Relaxed point defects in Cu2GeO3 (Cc)

Each is one defect in a periodic cell, named by the atoms that it adds and removes. Nearby atoms may have rearranged, and its site needn't be the most stable one. Unless it was free, the lattice is the bulk crystal's, which may come from another functional.

Y in place of one Ge atom (Cu24Ge11O36Y, charge -1), relaxed in r2SCAN:
72
Lattice="-6.5799 -5.3243 -5.1152 -6.5799 5.3243 -5.1152 3.2938 0 -10.2103" pbc="T T T"
Y -7.977 1.065 -17.983
O -8.045 0.485 -15.91
O -5.103 -0.863 -15.826
O -5.234 2.904 -15.517
Ge -8.944 -0.899 -15.282
Ge -3.412 -0.875 -15.341
Cu -6.554 1.454 -15.24
Cu -3.896 -3.867 -15.143
Cu -2.981 3.113 -14.697
Cu -5.838 -2.115 -14.633
O -3.301 -0.353 -13.615
O -8.929 -0.584 -13.488
O -3.472 -4.451 -13.341
O -5.983 0.845 -13.339
O -6.172 -2.998 -13.02
O -3.382 2.432 -12.992
Cu -1.657 -1.101 -12.793
Ge -9.791 0.854 -12.806
Ge -4.308 0.95 -12.822
Cu -3.947 4.387 -12.827
Cu -7.464 -1.536 -12.588
Cu -4.045 -3.246 -12.074
Cu -6.727 2.029 -12.092
Cu -1.143 2.183 -12.082
O -9.65 0.408 -11.062
O 1.375 0.379 -11.09
O -4.162 0.451 -11.081
O -6.802 -0.887 -10.769
O -1.276 -0.818 -10.782
O -4.038 4.438 -10.737
O -6.965 2.937 -10.473
O -4.172 -2.365 -10.439
Ge -10.433 -1.09 -10.353
O -1.428 2.937 -10.383
Ge -5.111 -0.883 -10.293
Ge 0.405 -0.929 -10.266
Cu -5.444 -4.002 -10.06
Cu -2.659 1.344 -10.147
Cu -8.273 1.418 -10.098
Cu -2.01 -2.136 -9.634
Cu -4.744 3.175 -9.561
Cu -7.424 -2.141 -9.5
O -10.317 -0.677 -8.644
O -4.983 -0.458 -8.535
O 0.557 -0.522 -8.521
O -2.102 0.635 -8.329
O -4.902 -4.479 -8.193
O -7.624 0.86 -8.245
O -2.273 -3.004 -7.958
O -4.989 2.334 -7.916
O -7.688 -2.946 -7.835
Ge -0.432 0.779 -7.771
Ge -5.941 0.869 -7.743
Cu -3.49 -1.417 -7.624
Cu -6.26 4.005 -7.577
Cu -9.021 -1.237 -7.399
Cu -2.816 1.948 -7.176
Cu -5.545 -3.213 -6.953
Cu -8.292 2.17 -7.038
O -5.781 0.421 -5.992
O -0.259 0.411 -6.003
O -2.917 -0.629 -5.835
O -5.539 4.267 -5.758
O -2.884 2.788 -5.502
O -5.796 -2.376 -5.293
Ge -1.268 -0.868 -5.21
Cu -4.2 1.209 -5.059
Cu -3.549 -1.88 -4.568
O -1.097 -0.398 -3.464
O -3.735 0.931 -3.108
O -3.575 -2.468 -2.834
Ge -2.043 0.897 -2.605

Y in place of one Ge atom (Cu24Ge11O36Y, charge +1), relaxed in r2SCAN:
72
Lattice="-6.5799 -5.3243 -5.1152 -6.5799 5.3243 -5.1152 3.2938 0 -10.2103" pbc="T T T"
Y -8.146 0.914 -17.951
O -5.129 -0.722 -15.756
O -8.093 0.582 -15.806
O -5.132 2.834 -15.713
Ge -3.416 -0.783 -15.321
Cu -6.396 1.372 -15.326
Ge -8.978 -0.822 -15.181
Cu -3.906 -3.762 -15.079
Cu -3.045 3.064 -14.703
Cu -5.878 -2.05 -14.646
O -3.264 -0.337 -13.59
O -8.995 -0.582 -13.384
O -3.644 -4.533 -13.331
O -5.994 0.855 -13.321
O -6.215 -3.015 -13.081
O -0.62 -2.55 -13.124
O -3.429 2.421 -12.973
Cu -1.309 -0.745 -12.757
Ge -4.318 0.906 -12.793
Cu -4.026 4.3 -12.788
Ge -9.841 0.869 -12.684
Cu -7.459 -1.519 -12.533
Cu -4.174 -3.286 -12.071
Cu -6.743 2.018 -12.056
Cu -1.146 2.291 -12.048
O 1.381 0.39 -11.056
O -4.128 0.427 -11.049
O -9.68 0.425 -10.938
O -1.19 -0.987 -10.784
O -6.728 -0.943 -10.75
O -4.043 4.517 -10.742
O -4.127 -2.417 -10.42
O -6.989 2.938 -10.442
Ge -10.427 -1.125 -10.298
Ge 0.506 -1.023 -10.295
O -1.481 3.004 -10.33
Ge -5.045 -0.918 -10.236
Cu -2.724 1.479 -10.162
Cu -5.415 -4.027 -10.028
Cu -8.282 1.438 -9.948
Cu -1.972 -2.334 -9.711
Cu -4.786 3.181 -9.651
Cu -7.398 -2.137 -9.465
O -10.413 -0.827 -8.56
O 0.538 -0.636 -8.529
O -4.881 -0.482 -8.492
O -2.094 0.656 -8.354
O -7.567 0.741 -8.158
O -4.956 -4.525 -8.119
O -5.017 2.356 -7.982
O -2.317 -3.022 -7.933
O -7.721 -2.895 -7.795
Cu -2.88 -1.125 -7.792
Ge -0.395 0.728 -7.815
Ge -5.869 0.836 -7.742
Cu -5.961 4.237 -7.653
Cu -8.735 2.138 -7.504
Cu -9.019 -1.111 -7.322
Cu -2.851 2.023 -7.247
Cu -5.641 -3.227 -6.934
O -0.253 0.42 -6.029
O -5.751 0.497 -5.959
O -2.911 -0.653 -5.794
O -5.525 4.191 -5.738
O -2.845 2.784 -5.515
O -5.864 -2.32 -5.312
Ge -1.244 -0.84 -5.196
Cu -4.101 1.223 -5.109
Cu -3.625 -1.907 -4.598
O -1.098 -0.381 -3.449
O -3.725 1.025 -3.077
Ge -2.02 0.917 -2.569

Y in place of one Ge atom (Cu24Ge11O36Y, atomic moments summing to 1 μB), relaxed in r2SCAN:
72
Lattice="-6.5799 -5.3243 -5.1152 -6.5799 5.3243 -5.1152 3.2938 0 -10.2103" pbc="T T T"
Y -7.956 1.085 -17.976
O -8.038 0.494 -15.907
O -5.097 -0.87 -15.83
O -5.228 2.912 -15.515
Ge -8.925 -0.891 -15.273
Ge -3.406 -0.87 -15.347
Cu -6.54 1.457 -15.236
Cu -3.876 -3.882 -15.113
Cu -2.998 3.096 -14.697
Cu -5.829 -2.11 -14.631
O -3.299 -0.341 -13.623
O -8.946 -0.594 -13.482
O -3.484 -4.499 -13.323
O -6.003 0.823 -13.339
O -6.174 -2.99 -13.026
O -3.432 2.437 -12.999
Cu -1.655 -1.088 -12.792
Ge -9.799 0.856 -12.8
Ge -4.33 0.932 -12.822
Cu -3.981 4.363 -12.79
Cu -7.459 -1.525 -12.579
Cu -4.046 -3.256 -12.081
Cu -6.735 2.023 -12.097
Cu -1.131 2.182 -12.077
O -9.655 0.412 -11.055
O -4.165 0.443 -11.082
O 1.381 0.387 -11.087
O -6.804 -0.894 -10.769
O -1.281 -0.821 -10.779
O -4.01 4.444 -10.777
O -6.96 2.939 -10.481
O -4.17 -2.372 -10.447
O -1.439 2.93 -10.381
Ge -10.442 -1.082 -10.348
Ge -5.111 -0.891 -10.292
Ge 0.402 -0.923 -10.276
Cu -2.669 1.349 -10.155
Cu -5.447 -3.984 -10.059
Cu -8.262 1.415 -10.09
Cu -2.006 -2.14 -9.629
Cu -4.749 3.174 -9.609
Cu -7.432 -2.131 -9.488
O -10.35 -0.688 -8.633
O -4.978 -0.461 -8.536
O 0.566 -0.516 -8.528
O -2.098 0.652 -8.335
O -4.91 -4.481 -8.191
O -7.616 0.861 -8.241
O -2.278 -3.005 -7.956
O -4.986 2.344 -7.947
O -7.689 -2.94 -7.825
Ge -0.428 0.783 -7.777
Ge -5.929 0.873 -7.752
Cu -3.485 -1.414 -7.62
Cu -6.239 4.007 -7.587
Cu -9.028 -1.232 -7.404
Cu -2.813 1.957 -7.179
Cu -5.551 -3.21 -6.951
Cu -8.28 2.171 -7.034
O -5.767 0.42 -5.998
O -0.247 0.414 -6.01
O -2.91 -0.624 -5.832
O -5.556 4.255 -5.743
O -2.907 2.787 -5.504
O -5.818 -2.396 -5.275
Ge -1.256 -0.862 -5.214
Cu -4.18 1.196 -5.066
Cu -3.538 -1.871 -4.562
O -1.088 -0.397 -3.466
O -3.73 0.933 -3.106
O -3.566 -2.45 -2.826
Ge -2.035 0.896 -2.609
